Relaxed surfaces of CoMn2AuO6 (C2/m)

Miller indices refer to the conventional cell with roughly a = 4.9 Å, b = 8.6 Å, c = 6.2 Å, beta = 105.3°. A slab's termination, or an adsorbate's site, needn't be the most stable one. Unless it was free, the lattice is the bulk crystal's, which may come from another functional.

A (13-3) slab (10 Au, 10 Co, 20 Mn and 60 O atoms), relaxed in r2SCAN+U with the first 40 atoms held:
100
Lattice="8.5706 0 0 3.0217 17.7711 0 0 0 21.296" pbc="T T F"
O 4.255 1.163 5.943
O 7.19 1.24 5.939
O 4.408 7.663 5.877
O 4.41 10.127 5.942
O 10.046 10.051 5.946
O 10.21 16.546 5.871
O 1.46 1.175 6.012
Mn 2.992 8.81 5.963
O 7.252 10.061 6.014
Mn 8.793 17.693 5.959
O 7.27 7.583 6.121
Co 5.789 8.795 6.096
O 4.501 16.467 6.118
Co 3.019 17.679 6.092
O 1.495 7.586 6.23
O 7.295 16.469 6.227
Mn 8.671 8.843 6.262
Mn 5.901 17.726 6.258
O 2.843 3.054 7.632
O 5.726 3.066 7.586
O 8.602 3.069 7.594
Au 7.233 6.231 7.577
O 8.634 11.942 7.635
O 2.946 11.954 7.59
O 5.822 11.957 7.597
Au 4.457 15.12 7.579
Mn 7.183 1.825 7.702
Mn 4.403 10.713 7.705
Mn 1.415 1.799 7.773
Co 4.29 1.818 7.766
Au 1.474 6.345 7.77
Mn 7.206 10.687 7.776
Co 10.081 10.706 7.77
Au 7.268 15.227 7.766
O 2.872 0.536 7.983
O 5.736 0.588 7.979
O 8.664 9.424 7.986
O 2.956 9.476 7.982
O 8.561 0.623 8.068
O 5.781 9.512 8.071
O 7.16 4.921 9.133
O 4.381 13.81 9.136
O 1.445 4.922 9.204
O 4.289 4.908 9.204
O 7.236 13.81 9.205
O 10.08 13.796 9.206
Mn 2.914 3.655 9.422
Mn 5.68 3.67 9.372
Co 8.582 3.662 9.397
Au 2.907 8.106 9.4
Mn 8.705 12.543 9.424
Mn 2.901 12.558 9.376
Co 5.802 12.55 9.4
Au 8.704 16.991 9.398
O 4.305 2.416 9.591
O 7.149 2.403 9.592
O 4.369 11.291 9.595
O 10.096 11.305 9.594
O 1.433 2.403 9.661
O 7.225 11.291 9.664
O 8.604 6.701 10.73
O 5.824 15.59 10.729
O 2.858 6.736 10.817
O 5.722 6.788 10.812
O 8.65 15.623 10.817
O 2.943 15.677 10.815
Au 7.117 0.985 11.03
Co 4.304 5.505 11.028
Mn 7.179 5.525 11.022
Au 4.342 9.871 11.032
Mn 4.4 14.414 11.023
Co 10.096 14.395 11.031
Mn 1.411 5.498 11.094
Mn 7.202 14.388 11.094
Au 1.355 1.093 11.218
O 2.869 4.258 11.208
O 5.752 4.27 11.162
O 8.562 4.254 11.201
Au 7.151 9.979 11.218
O 5.783 13.144 11.203
O 8.66 13.147 11.211
O 2.972 13.159 11.165
Mn 5.715 7.369 12.537
Mn 2.936 16.257 12.539
O 4.322 8.628 12.569
O 10.113 17.515 12.57
Co 8.597 7.417 12.703
O 7.115 8.628 12.678
Co 5.818 16.306 12.704
O 4.336 17.517 12.679
O 7.134 6.15 12.783
Mn 2.825 7.402 12.836
O 4.355 15.039 12.785
Mn 8.616 16.291 12.837
O 1.404 6.085 12.857
O 4.339 6.161 12.852
O 9.978 8.548 12.921
O 7.195 14.974 12.857
O 10.13 15.049 12.854
O 7.198 17.438 12.922
